Relaxed surfaces of FeGaNi2 (Fm-3m)

Miller indices refer to the conventional cell with roughly a = 5.7 Å. A slab's termination, or an adsorbate's site, needn't be the most stable one. Unless it was free, the lattice is the bulk crystal's, which may come from another functional.

A (110) slab (6 Fe, 6 Ga and 12 Ni atoms, net moment 23.4 μB), relaxed in r2SCAN:
24
Lattice="4.0363 0 0 0 5.7082 0 0 0 24.2308" pbc="T T F"
Ga 0 2.854 6.935
Fe 0 0 7.03
Ni 2.018 1.42 7.201
Ni 2.018 4.288 7.201
Ni 0 1.431 9.048
Ni 0 4.278 9.048
Ga 2.018 0 9.139
Fe 2.018 2.854 9.104
Fe 0 0 11.089
Ni 2.018 1.433 11.121
Ga 0 2.854 11.091
Ni 2.018 4.275 11.121
Ga 2.018 0 13.14
Ni 0 1.421 13.11
Fe 2.018 2.854 13.141
Ni 0 4.287 13.11
Fe 0 0 15.127
Ga 0 2.854 15.092
Ni 2.018 1.424 15.183
Ni 2.018 4.285 15.183
Ni 0 1.434 17.029
Ni 0 4.274 17.029
Fe 2.018 2.854 17.201
Ga 2.018 0 17.296

A (331) slab (16 Fe, 16 Ga and 32 Ni atoms, net moment 64.8 μB), relaxed in r2SCAN:
64
Lattice="8.0727 0 0 2.0182 8.797 0 0 0 24.6165" pbc="T T F"
Fe 2.362 8.622 7.259
Ga 2.401 5.894 7.55
Ni 4.38 7.253 7.551
Ga 6.391 5.915 7.722
Ni 8.482 7.217 7.667
Ni 8.415 4.657 8.18
Fe 6.406 3.252 8.338
Ni 4.372 4.606 8.255
Fe 2.318 3.267 8.426
Ga 2.4 0.529 8.8
Ga 6.288 0.575 8.762
Ni 8.397 1.82 8.771
Ni 4.341 2.031 8.853
Ni 6.393 7.948 9.21
Ni 2.243 7.913 9.466
Fe 4.324 6.542 9.686
Fe 8.265 6.448 9.797
Ni 2.298 5.205 9.97
Ni 6.266 4.992 10.102
Ga 8.34 3.706 10.338
Ga 4.175 3.726 10.492
Ni 6.273 2.33 10.619
Ni 2.192 2.202 10.699
Fe 4.192 0.892 10.963
Fe 8.208 0.928 11.07
Ni 8.227 8.417 11.195
Ni 4.158 8.373 11.294
Ga 6.191 7.005 11.556
Ga 2.052 6.943 11.716
Ni 4.138 5.703 11.947
Ni 8.052 5.475 12.04
Fe 2.08 4.209 12.238
Fe 5.993 4.125 12.378
Ni 8.094 2.859 12.576
Ni 3.935 2.631 12.67
Ga 6.021 1.391 12.901
Ga 1.882 1.329 13.06
Ni 5.932 8.758 13.322
Ni 9.937 8.714 13.421
Fe 7.937 7.406 13.547
Fe 3.881 7.442 13.654
Ni 5.881 6.132 13.917
Ni 1.799 6.004 13.998
Ga 3.898 4.608 14.125
Ga 7.805 4.628 14.279
Ni 1.806 3.342 14.514
Ni 5.774 3.129 14.646
Fe 7.881 1.886 14.82
Fe 3.749 1.792 14.931
Ni 5.829 0.421 15.15
Ni 1.68 0.386 15.406
Ni 3.731 6.303 15.763
Ni 7.748 6.514 15.846
Ga 5.673 7.805 15.817
Ga 1.785 7.759 15.855
Fe 5.755 5.067 16.191
Fe 1.666 5.082 16.278
Ni 3.7 3.728 16.362
Ni 7.73 3.677 16.437
Ni 7.664 1.117 16.95
Ga 1.681 2.419 16.895
Ni 3.693 1.081 17.066
Ga 5.672 2.44 17.067
Fe 7.729 8.509 17.357

A (111) slab (8 Fe, 8 Ga and 16 Ni atoms, net moment 31 μB), relaxed in r2SCAN with the first 10 atoms held:
32
Lattice="4.0363 0 0 0 6.9911 0 0 0 27.3226" pbc="T T F"
Fe 0 2.33 12.013
Fe 2.018 5.826 12.013
Ni 2.018 1.165 12.837
Ni 0 4.661 12.837
Ga 0 0 13.661
Ga 2.018 3.496 13.661
Ni 0 2.33 14.485
Ni 2.018 5.826 14.485
Fe 2.018 1.165 15.309
Fe 0 4.661 15.309
Ga 0 2.356 7.22
Ni 2.018 1.225 8.064
Ni 0 4.671 8.074
Fe 0 0.011 8.601
Fe 2.018 3.532 8.585
Ni 2.018 5.85 9.393
Ni 0 2.305 9.638
Ga 2.018 1.135 10.412
Ga 0 4.678 10.398
Ni 2.018 3.494 11.127
Ni 0 6.982 11.165
Ni 0 0.002 16.196
Ni 2.018 3.504 16.157
Ga 0 2.36 16.91
Ga 2.018 5.808 16.925
Ni 2.018 1.191 17.684
Ni 0 4.637 17.93
Fe 2.018 3.484 18.721
Fe 0 6.954 18.738
Ni 2.018 5.815 19.249
Ni 0 2.271 19.259
Ga 2.018 1.14 20.103

A (211) slab (9 Fe, 9 Ga and 18 Ni atoms, net moment 35.1 μB), relaxed in r2SCAN:
36
Lattice="4.0363 0 0 0 9.887 0 0 0 23.4615" pbc="T T F"
Ga 2.018 4.912 7.152
Fe 2.018 9.798 7.224
Ni 2.018 2.488 7.336
Ni 2.018 7.365 7.285
Ga 0 1.48 8.087
Fe 0 6.429 8.123
Ni 0 8.846 8.141
Ni 0 3.99 8.27
Ni 2.018 0.823 9.434
Fe 2.018 3.254 9.482
Ni 2.018 5.687 9.486
Ga 2.018 8.197 9.457
Ni 0 7.315 10.532
Fe 0 9.826 10.506
Ni 0 2.396 10.557
Ga 0 4.872 10.599
Ga 2.018 1.648 11.731
Fe 2.018 6.591 11.731
Ni 2.018 9.066 11.693
Ni 2.018 4.116 11.769
Ni 0 0.9 12.904
Ni 0 5.868 12.929
Ga 0 8.31 12.862
Fe 0 3.357 12.956
Fe 2.018 0.041 13.979
Ni 2.018 2.473 14.028
Ga 2.018 4.986 14.004
Ni 2.018 7.495 13.975
Ni 0 9.192 15.191
Ni 0 4.337 15.32
Fe 0 6.753 15.339
Ga 0 1.815 15.374
Ni 2.018 0.808 16.126
Fe 2.018 3.385 16.238
Ni 2.018 5.817 16.176
Ga 2.018 8.27 16.309
